Relaxed structures: NbB2 on ZnS(110)

The contact is strained to fit the semiconductor's face, in one or more orientations, and the learned potential PET-MAD chose the terminations. DFT then relaxed each cell, with the semiconductor's middle held.

A periodic cell with two interfaces (B80Nb50S64Zn58), relaxed in r2SCAN:
252
Lattice="0 5.388 0 -15.2396 0 0 2.2257 -2.1676 44.4934" pbc="T T T"
Zn -13.335 2.694 0
Zn -9.525 2.694 0
Zn -5.715 2.694 0
Zn -1.905 2.694 0
S -11.43 4.041 0
S -7.62 4.041 0
S -3.81 4.041 0
S 0 4.041 0
Zn -11.43 0 1.905
Zn -7.62 0 1.905
Zn -3.81 0 1.905
Zn 0 0 1.905
S -13.335 1.347 1.905
S -9.525 1.347 1.905
S -5.715 1.347 1.905
S -1.905 1.347 1.905
Zn -13.335 2.694 3.81
Zn -9.525 2.694 3.81
Zn -5.715 2.694 3.81
Zn -1.905 2.694 3.81
S -11.43 4.041 3.81
S -7.62 4.041 3.81
S -3.81 4.041 3.81
S 0 4.041 3.81
Zn -11.437 -0.003 5.725
Zn -7.624 0.021 5.69
Zn -3.789 -0.014 5.732
Zn 0.013 -0.006 5.729
S -5.699 1.333 5.697
S -1.893 1.343 5.725
S -13.33 1.357 5.739
S -9.533 1.355 5.724
S -7.605 4.031 7.546
Zn -9.525 2.72 7.635
Zn -5.703 2.675 7.601
S -3.789 4.005 7.626
S 0.019 4.027 7.618
S -11.436 4.056 7.642
Zn -13.332 2.67 7.694
Zn -1.871 2.662 7.668
Zn -7.661 -0.005 9.434
Zn -3.768 -0.035 9.532
Zn -11.41 0.088 9.495
S -5.692 1.281 9.49
Zn 0.045 -0.101 9.593
S -1.869 1.254 9.55
S -13.329 1.367 9.649
S -9.513 1.406 9.565
Zn -5.777 2.864 11.137
S -7.615 4.123 11.307
Zn -9.46 2.841 11.431
S -3.747 3.903 11.399
S -0.04 3.963 11.441
S -11.359 4.201 11.438
Zn -1.797 2.556 11.46
Zn -13.295 2.877 11.492
Zn -11.122 -0.324 13.567
Zn -3.544 4.385 13.605
S -1.817 1.729 13.895
S -9.438 2.271 13.9
S -12.698 2.393 13.942
S -14.257 -0.28 14.05
S -5.08 1.59 13.967
S -6.627 4.305 14.092
Nb -12.675 0.671 15.723
Nb -3.458 0.73 15.676
Nb -11.078 3.262 15.666
Nb -14.113 3.373 15.742
Nb -6.493 0.632 15.774
Nb -9.604 0.666 15.791
Nb -0.457 0.664 15.753
Nb -8.085 3.327 15.755
Nb -5.06 3.323 15.751
Nb -1.979 3.325 15.795
B -11.116 -0.281 17.283
B -8.078 -0.261 17.319
B -5.013 -0.226 17.323
B -1.961 -0.228 17.316
B -14.16 1.53 17.321
B -11.104 1.529 17.313
B -8.06 1.541 17.311
B -5.005 1.562 17.338
B -1.976 1.574 17.346
B -12.626 2.43 17.328
B -9.603 2.421 17.349
B -6.545 2.465 17.337
B -3.48 2.464 17.325
B -0.431 2.451 17.306
B -12.634 4.218 17.308
B -9.588 4.219 17.312
B -3.493 4.274 17.289
B -0.45 4.255 17.315
B -14.146 -0.258 17.358
B -6.532 4.254 17.371
Nb -12.621 0.628 19.001
Nb -9.592 0.63 18.996
Nb -6.55 0.668 19.009
Nb -3.49 0.669 19.005
Nb -0.438 0.656 19.008
Nb -14.163 3.324 19.01
Nb -11.114 3.325 19.007
Nb -8.062 3.337 19.014
Nb -5.004 3.359 19.006
Nb -1.962 3.36 18.997
B -14.153 -0.252 20.662
B -11.109 -0.258 20.663
B -8.064 -0.251 20.663
B -5.013 -0.244 20.664
B -1.96 -0.246 20.668
B -14.153 1.542 20.664
B -11.107 1.539 20.668
B -8.062 1.545 20.666
B -5.011 1.554 20.666
B -1.964 1.554 20.672
B -12.63 2.435 20.663
B -9.588 2.436 20.671
B -6.538 2.449 20.663
B -3.485 2.449 20.667
B -0.435 2.445 20.662
B -12.632 4.234 20.67
B -9.586 4.237 20.674
B -6.538 4.245 20.673
B -3.488 4.25 20.664
B -0.438 4.245 20.669
Nb -12.628 0.645 22.346
Nb -6.537 0.649 22.338
Nb -3.489 0.649 22.341
Nb -0.441 0.65 22.339
Nb -11.11 3.339 22.336
Nb -8.063 3.338 22.337
Nb -5.015 3.345 22.333
Nb -1.954 3.343 22.338
Nb 1.091 3.34 22.335
Nb -9.582 0.648 22.351
B -12.627 -1.146 24.025
B -9.588 -1.146 24.024
B -6.542 -1.143 24.014
B -3.486 -1.149 24.005
B -0.43 -1.143 24.016
B -11.108 -0.254 24.02
B -8.065 -0.252 24.016
B -5.016 -0.252 24.007
B -1.958 -0.251 24.008
B 1.092 -0.251 24.014
B -11.108 1.546 24.026
B -8.066 1.549 24.015
B -5.016 1.55 24.005
B -1.957 1.549 24.008
B 1.094 1.548 24.013
B -12.629 2.442 24.021
B -9.586 2.443 24.026
B -6.54 2.445 24.013
B -3.487 2.447 24.009
B -0.432 2.445 24.014
Nb -3.491 0.639 25.654
Nb -12.628 0.656 25.677
Nb -9.585 0.657 25.679
Nb -6.541 0.656 25.662
Nb -0.432 0.66 25.664
Nb -11.108 3.346 25.704
Nb -8.064 3.348 25.693
Nb -5.018 3.342 25.664
Nb -1.953 3.341 25.663
Nb 1.089 3.348 25.692
B -3.485 -1.166 27.303
B -6.546 -1.134 27.34
B -0.427 -1.134 27.342
B -5.011 -0.249 27.334
B -1.961 -0.249 27.332
B -5.017 1.538 27.322
B -1.955 1.539 27.32
B -3.487 2.421 27.312
B -12.63 -1.142 27.384
B -9.585 -1.141 27.382
B -11.108 -0.254 27.385
B -8.064 -0.252 27.364
B 1.091 -0.253 27.364
B -11.107 1.546 27.394
B -8.067 1.552 27.362
B 1.093 1.552 27.363
B -12.63 2.429 27.416
B -9.584 2.429 27.416
B -6.537 2.432 27.378
B -0.437 2.433 27.378
Nb -8.028 3.365 28.941
Nb -4.972 3.363 28.89
Nb -2.003 3.363 28.892
Nb 1.054 3.363 28.941
Nb -12.643 0.583 29.02
Nb -9.571 0.586 29.026
Nb -6.546 0.592 28.957
Nb -3.482 0.616 28.974
Nb -0.428 0.591 28.961
Nb -11.107 3.368 28.962
S -3.488 2.426 30.608
S -5.023 -0.307 30.675
S -1.951 -0.308 30.676
S -11.106 -0.314 30.814
S -8.011 -0.311 30.796
S 1.038 -0.309 30.798
Zn -12.706 2.534 31.035
Zn -9.513 2.535 31.036
Zn -6.378 2.536 31.053
Zn -0.592 2.534 31.052
Zn -3.487 0.704 32.73
Zn -11.106 0.454 33.107
Zn -7.46 0.462 33.085
Zn 0.486 0.463 33.086
S -5.586 1.845 33.111
S -1.388 1.846 33.111
S -12.924 1.888 33.2
S -9.288 1.888 33.199
S -3.487 -0.761 34.741
Zn -5.386 3.27 34.93
Zn -1.588 3.271 34.929
S -11.107 -0.828 35.019
S -7.333 -0.837 34.98
S 0.358 -0.837 34.98
Zn -12.994 3.229 35.086
Zn -9.22 3.228 35.087
Zn -3.488 0.503 36.746
S -5.37 1.897 36.832
S -1.606 1.897 36.832
Zn -11.108 0.538 36.917
Zn -7.268 0.549 36.871
Zn 0.292 0.549 36.871
S -13.019 1.858 36.933
S -9.197 1.858 36.934
S -3.488 -0.792 38.721
S -11.108 -0.83 38.792
S -7.276 -0.816 38.768
S 0.3 -0.816 38.768
Zn -13.031 3.24 38.809
Zn -9.186 3.24 38.81
Zn -5.368 3.213 38.77
Zn -1.609 3.213 38.77
Zn -11.109 0.526 40.684
Zn -7.299 0.526 40.684
Zn -3.489 0.526 40.684
Zn 0.321 0.526 40.684
S -13.014 1.873 40.684
S -9.204 1.873 40.684
S -5.394 1.873 40.684
S -1.584 1.873 40.684
S -11.109 -0.821 42.589
S -7.299 -0.821 42.589
S -3.489 -0.821 42.589
S 0.321 -0.821 42.589
Zn -13.014 3.22 42.589
Zn -9.204 3.22 42.589
Zn -5.394 3.22 42.589
Zn -1.584 3.22 42.589

A periodic cell with two interfaces (B96Nb59S72Zn66), relaxed in r2SCAN:
293
Lattice="-7.6198 5.388 0 -3.8099 -10.776 0 -3.654 -1.2398 42.0069" pbc="T T T"
Zn -5.715 -8.082 0
S -7.62 -6.735 0
S -3.81 -6.735 0
Zn -9.525 -2.694 0
Zn -5.715 -2.694 0
Zn -1.905 -2.694 0
S -7.62 -1.347 0
S -3.81 -1.347 0
Zn -5.715 2.694 0
S -7.62 4.041 0
S -5.715 -9.429 1.905
Zn -11.43 -5.388 1.905
Zn -7.62 -5.388 1.905
Zn -3.81 -5.388 1.905
S -9.525 -4.041 1.905
S -5.715 -4.041 1.905
S -1.905 -4.041 1.905
Zn -7.62 0 1.905
Zn -3.81 0 1.905
S -5.715 1.347 1.905
Zn -5.715 -8.082 3.81
S -7.62 -6.735 3.81
S -3.81 -6.735 3.81
Zn -9.525 -2.694 3.81
Zn -5.715 -2.694 3.81
Zn -1.905 -2.694 3.81
S -7.62 -1.347 3.81
S -3.81 -1.347 3.81
Zn -5.715 2.694 3.81
S -7.62 4.041 3.81
S -5.707 -9.434 5.74
Zn -11.422 -5.395 5.711
Zn -7.606 -5.408 5.729
Zn -3.817 -5.389 5.702
S -9.512 -4.056 5.697
S -5.714 -4.033 5.737
S -1.917 -4.036 5.716
Zn -7.619 0.015 5.706
Zn -3.809 -0.005 5.732
S -5.71 1.353 5.753
S -7.618 -6.769 7.636
S -3.815 -6.748 7.604
Zn -9.511 -2.697 7.571
Zn -5.706 -2.658 7.629
Zn -1.915 -2.657 7.601
S -7.614 -1.332 7.615
S -7.595 4.002 7.596
Zn -5.719 -8.113 7.673
S -3.808 -1.299 7.687
Zn -5.695 2.626 7.728
Zn -3.832 -5.261 9.396
S -9.542 -4.163 9.427
Zn -11.504 -5.431 9.466
Zn -7.542 -5.424 9.532
S -5.756 -3.986 9.548
Zn -7.577 0.023 9.517
S -9.472 1.33 9.457
S -5.713 -9.441 9.627
Zn -3.801 -0.043 9.71
S -5.682 1.366 9.744
Zn -9.643 -2.484 10.884
S -3.767 -6.503 11.319
S -7.407 -6.762 11.423
S -3.781 -1.709 11.398
S -7.77 -1.369 11.384
S -7.678 4.107 11.402
Zn -5.474 -8.1 11.537
Zn -9.338 2.485 11.451
Zn -5.892 -2.733 11.557
Zn -5.656 2.928 11.581
Zn -3.754 -5.564 13.539
Zn -8.746 -1.208 13.539
Zn -6.734 -6.296 13.593
Zn -12.1 -6.055 13.575
Zn -3.489 -1.729 13.649
S -8.78 1.681 13.759
S -7.033 -9.621 13.913
S -4.309 -8.319 13.862
S -9.561 -7.79 13.94
S -9.25 -4.639 13.888
S -6.276 -3.35 13.854
S -6.053 -0.208 13.928
Nb -6.875 1.472 15.518
Nb -5.283 -9.723 15.634
Nb -7.811 -7.996 15.646
Nb -10.258 -6.123 15.642
Nb -7.473 -4.732 15.638
Nb -10.043 -3.03 15.576
Nb -7.064 -1.671 15.637
Nb -9.682 0.191 15.633
Nb -4.934 -6.672 15.677
Nb -4.631 -3.488 15.687
Nb -4.318 -0.258 15.687
Nb -9.364 3.235 15.671
B -8.946 -1.51 17.134
B -7.047 -9.594 17.237
B -5.975 -8.109 17.214
B -9.6 -7.803 17.197
B -6.734 -6.452 17.168
B -8.527 -6.289 17.193
B -12.115 -6.002 17.159
B -3.865 -5.118 17.174
B -5.657 -4.963 17.195
B -9.26 -4.636 17.207
B -11.045 -4.48 17.197
B -2.795 -3.604 17.204
B -6.397 -3.317 17.223
B -8.208 -3.157 17.195
B -11.794 -2.865 17.211
B -3.551 -1.962 17.178
B -5.348 -1.824 17.203
B -10.745 -1.351 17.184
B -2.483 -0.474 17.209
B -6.108 -0.156 17.206
B -7.902 -0.022 17.189
B -5.045 1.34 17.204
B -8.62 1.628 17.2
B -7.575 3.135 17.195
Nb -7.784 -7.943 18.839
Nb -7.159 -1.668 18.841
Nb -6.828 1.475 18.847
Nb -5.229 -9.748 18.86
Nb -4.929 -6.607 18.866
Nb -10.327 -6.152 18.852
Nb -7.465 -4.818 18.863
Nb -4.6 -3.456 18.859
Nb -9.987 -2.988 18.851
Nb -4.292 -0.322 18.858
Nb -9.685 0.125 18.852
Nb -9.363 3.281 18.865
B -7.041 -9.597 20.503
B -5.979 -8.099 20.492
B -9.581 -7.8 20.489
B -6.723 -6.455 20.483
B -8.524 -6.3 20.502
B -12.116 -6.004 20.49
B -3.862 -5.106 20.497
B -5.662 -4.952 20.502
B -9.261 -4.655 20.486
B -11.055 -4.5 20.492
B -6.403 -3.31 20.497
B -8.2 -3.16 20.497
B -11.801 -2.86 20.494
B -3.549 -1.966 20.497
B -5.353 -1.816 20.495
B -8.945 -1.512 20.488
B -10.747 -1.359 20.503
B -2.49 -0.465 20.497
B -6.087 -0.169 20.495
B -7.889 -0.018 20.495
B -5.028 1.33 20.484
B -8.629 1.625 20.506
B -10.423 1.775 20.499
B -7.57 3.129 20.49
Nb -5.243 -9.754 22.137
Nb -7.778 -7.95 22.147
Nb -4.925 -6.602 22.146
Nb -10.318 -6.145 22.14
Nb -7.463 -4.811 22.137
Nb -4.609 -3.462 22.148
Nb -10.007 -3.01 22.142
Nb -4.291 -0.319 22.145
Nb -6.83 1.474 22.135
Nb -9.361 3.283 22.146
Nb -7.146 -1.663 22.153
Nb -9.68 0.129 22.168
B -7.039 -9.601 23.806
B -5.979 -8.1 23.801
B -9.582 -7.803 23.798
B -6.72 -6.458 23.797
B -8.52 -6.302 23.801
B -12.118 -6.009 23.804
B -3.87 -5.113 23.808
B -5.666 -4.957 23.801
B -9.261 -4.653 23.798
B -11.058 -4.502 23.801
B -6.402 -3.311 23.806
B -8.201 -3.162 23.793
B -11.806 -2.866 23.804
B -3.545 -1.967 23.796
B -5.347 -1.816 23.802
B -8.947 -1.52 23.808
B -10.747 -1.368 23.806
B -2.484 -0.472 23.795
B -6.088 -0.173 23.802
B -7.885 -0.016 23.807
B -5.032 1.332 23.79
B -8.625 1.627 23.815
B -10.423 1.786 23.805
B -7.567 3.129 23.786
Nb -7.786 -7.964 25.437
Nb -4.927 -6.606 25.448
Nb -10.313 -6.14 25.443
Nb -7.463 -4.813 25.419
Nb -12.863 -4.363 25.445
Nb -4.601 -3.463 25.433
Nb -10.007 -3.004 25.449
Nb -7.147 -1.654 25.444
Nb -4.282 -0.325 25.416
Nb -6.832 1.484 25.433
Nb -9.358 3.279 25.443
Nb -9.685 0.123 25.466
B -11.373 -7.649 27.049
B -8.205 -3.155 27.044
B -3.552 -1.963 27.045
B -6.298 -11.255 27.116
B -7.048 -9.643 27.12
B -8.853 -9.473 27.077
B -5.98 -8.11 27.108
B -9.588 -7.811 27.081
B -6.729 -6.462 27.068
B -8.519 -6.294 27.095
B -12.125 -5.994 27.116
B -5.675 -4.956 27.091
B -9.256 -4.644 27.098
B -11.058 -4.501 27.119
B -6.411 -3.319 27.097
B -11.811 -2.857 27.087
B -5.344 -1.806 27.089
B -6.083 -0.171 27.055
B -8.953 -1.492 27.158
B -10.721 -1.346 27.177
B -7.911 -0.02 27.162
B -11.444 0.259 27.183
B -8.637 1.597 27.167
B -10.404 1.736 27.155
Nb -7.777 -7.967 28.519
Nb -10.346 -6.204 28.568
Nb -7.483 -4.789 28.621
Nb -12.841 -4.312 28.617
Nb -4.581 -3.45 28.551
Nb -9.998 -3.025 28.645
Nb -7.145 -1.677 28.61
Nb -6.805 1.485 28.633
Nb -9.368 3.273 28.609
Nb -4.972 -6.619 28.654
Nb -4.334 -0.367 28.662
S -7.032 -6.637 30.347
S -11.376 -7.616 30.364
S -8.195 -3.051 30.393
S -11.661 -2.721 30.431
S -3.528 -2.108 30.352
S -6.221 -0.178 30.424
Zn -5.299 -4.717 30.688
Zn -7.794 -1.413 32.076
S -9.479 0.094 32.261
S -13.175 -5.17 32.372
Zn -11.289 -6.496 32.504
S -9.422 -5.235 32.504
Zn -3.131 -1.496 32.507
Zn -11.232 -1.39 32.46
Zn -7.518 -6.396 32.672
S -5.459 -5.345 32.838
S -7.449 -2.491 34.239
S -11.351 -8.031 34.332
Zn -13.129 -4.019 34.33
Zn -9.379 1.219 34.253
S -7.429 -8.006 34.373
Zn -9.337 -3.956 34.364
S -11.257 -2.643 34.427
S -3.589 -2.605 34.414
Zn -5.567 -3.805 34.492
Zn -9.388 -9.015 34.785
Zn -7.508 -1.273 36.232
Zn -11.276 -6.641 36.257
Zn -7.443 -6.617 36.288
S -13.155 -5.277 36.303
S -9.356 -5.295 36.306
S -5.559 -5.262 36.33
Zn -11.288 -1.253 36.271
Zn -3.589 -1.235 36.295
S -9.381 0.092 36.295
S -5.555 0.066 36.294
Zn -9.369 -9.322 38.197
S -11.274 -7.975 38.197
S -7.464 -7.975 38.197
Zn -13.179 -3.934 38.197
Zn -9.369 -3.934 38.197
Zn -5.559 -3.934 38.197
S -11.274 -2.587 38.197
S -7.464 -2.587 38.197
Zn -9.369 1.454 38.197
S -11.274 2.801 38.197
Zn -11.274 -6.628 40.102
Zn -7.464 -6.628 40.102
S -13.179 -5.281 40.102
S -9.369 -5.281 40.102
S -5.559 -5.281 40.102
Zn -11.274 -1.24 40.102
Zn -7.464 -1.24 40.102
Zn -3.654 -1.24 40.102
S -9.369 0.107 40.102
S -5.559 0.107 40.102
